Relaxed surfaces of ZrO2 (C2/m)

Miller indices refer to the conventional cell with roughly a = 23.8 Å, b = 4.0 Å, c = 13.5 Å, beta = 143.2°. A slab's termination, or an adsorbate's site, needn't be the most stable one. Unless it was free, the lattice is the bulk crystal's, which may come from another functional.

A (100) slab (32 O and 16 Zr atoms), relaxed in r2SCAN with the first 18 atoms held:
48
Lattice="3.9616 0 0 0 13.4989 0 0 0 28.2009" pbc="T T F"
O 0 0.312 11.463
Zr 1.981 10.45 11.579
O 1.981 5.512 11.995
Zr 1.981 0.193 12.118
O 0 3.34 12.098
O 1.981 8.651 12.297
Zr 1.981 3.636 12.603
O 1.981 11.919 12.907
O 1.981 1.564 13.587
O 1.981 3.987 14.613
O 1.981 7.132 15.294
Zr 1.981 1.915 15.597
O 1.981 10.399 15.904
O 0 2.211 16.103
Zr 1.981 5.358 16.082
O 1.981 0.039 16.206
Zr 1.981 8.6 16.622
O 0 5.24 16.738
O 0 7.714 7.648
O 0 11.07 8.162
Zr 0 5.988 8.669
O 0 0.847 8.794
O 0 3.966 8.908
Zr 0 9.252 8.894
O 1.981 6.085 9.128
Zr 0 12.534 9.503
O 1.981 9.148 9.616
Zr 0 2.391 10.055
O 1.981 12.393 10.21
O 0 7.292 10.349
O 1.981 2.204 10.787
O 0 10.574 10.874
Zr 1.981 7.168 11.029
Zr 1.981 11.882 17.171
O 0 8.476 17.327
O 1.981 3.347 17.413
O 0 11.758 17.852
O 1.981 6.657 17.991
Zr 0 3.16 18.146
O 1.981 9.902 18.584
Zr 0 6.516 18.698
O 1.981 12.965 19.073
O 0 1.585 19.293
Zr 0 9.798 19.307
O 0 4.704 19.407
Zr 0 13.062 19.532
O 0 7.98 20.039
O 0 11.336 20.553
